Relaxed point defects in SrLa3CoTi3O12 (P1)

Each is one defect in a periodic cell, named by the atoms that it adds and removes. Nearby atoms may have rearranged, and its site needn't be the most stable one. Unless it was free, the lattice is the bulk crystal's, which may come from another functional.

One O vacancy (Co4La12O47Sr4Ti12, net moment 0.4 μB), relaxed in r2SCAN:
79
Lattice="5.5579 5.54 -7.8235 5.5819 -5.5477 7.835 0.0078 -11.1307 -0.0306" pbc="T T T"
Co 5.568 2.749 -7.815
Sr 5.538 -5.453 -5.947
Sr 5.527 0.108 -5.9
O 5.915 -2.838 -5.8
O 5.985 2.721 -5.788
O 4.261 -6.879 -4.216
O 4.033 -4.077 -4.161
O 4.248 -1.317 -4.163
O 4.032 1.503 -4.179
Ti 2.798 -5.601 -3.944
Ti 5.561 -2.805 -3.945
Ti 2.792 -0.02 -3.926
Ti 5.574 2.754 -3.94
O 7.108 -7.084 -3.648
O 6.886 -4.305 -3.635
O 7.085 -1.522 -3.611
O 6.862 1.233 -3.613
O 5.221 -8.263 -2.057
O 3.212 -5.589 -1.962
O 8.739 -5.539 -2.001
O 5.193 -2.749 -2.029
O 3.2 0.044 -1.98
O 8.734 0.056 -1.982
La 2.827 -8.497 -1.945
La 8.317 -8.498 -1.894
La 5.658 -5.733 -1.937
La 2.809 -2.908 -1.942
La 8.369 -2.929 -1.892
La 5.641 -0.194 -1.852
O 1.265 -10.021 -0.326
O 6.831 -9.974 -0.331
O 1.756 -7.174 -0.26
O 7.174 -7.095 -0.275
O 1.261 -4.454 -0.31
O 6.846 -4.41 -0.339
O 1.69 -1.574 -0.288
O 7.209 -1.542 -0.287
Ti 2.814 -11.124 -0.022
Ti 8.38 -11.129 0.01
Co 0.016 -8.359 -0.019
Co 5.471 -8.239 -0.003
Ti 8.379 -5.578 0.02
Ti 2.707 -5.536 -0.003
Co 5.581 -2.814 0.016
O 9.45 -9.553 0.205
O 3.905 -9.531 0.203
O 9.867 -6.739 0.193
O 3.967 -4.127 0.244
O 9.455 -3.998 0.23
O 4.302 -1.199 0.24
O 9.856 -1.172 0.219
Sr 5.551 -10.942 1.864
La 2.755 -8.29 1.911
La 8.37 -8.233 1.877
O 2.524 -5.715 1.939
Sr 5.55 -5.464 1.913
La 8.387 -2.668 1.89
La 2.845 -2.631 1.878
O 2.483 -11.166 1.95
O 8.037 -11.176 1.97
O 5.953 -8.318 2.034
O 8.039 -5.628 1.984
O 5.992 -2.849 2.045
O 4.293 -12.412 3.62
O 4.066 -9.618 3.647
O 4.034 -4.048 3.621
O 4.277 -6.853 3.703
Ti 2.824 -11.134 3.872
Ti 5.579 -8.356 3.906
Ti 2.819 -5.573 3.911
Ti 5.574 -2.81 3.904
O 7.105 -12.64 4.211
O 6.891 -9.872 4.236
O 7.114 -7.071 4.242
O 6.866 -4.316 4.247
O 5.196 -13.846 5.763
O 5.219 -8.301 5.802
La 5.59 -11.354 5.905
La 5.627 -5.763 5.98
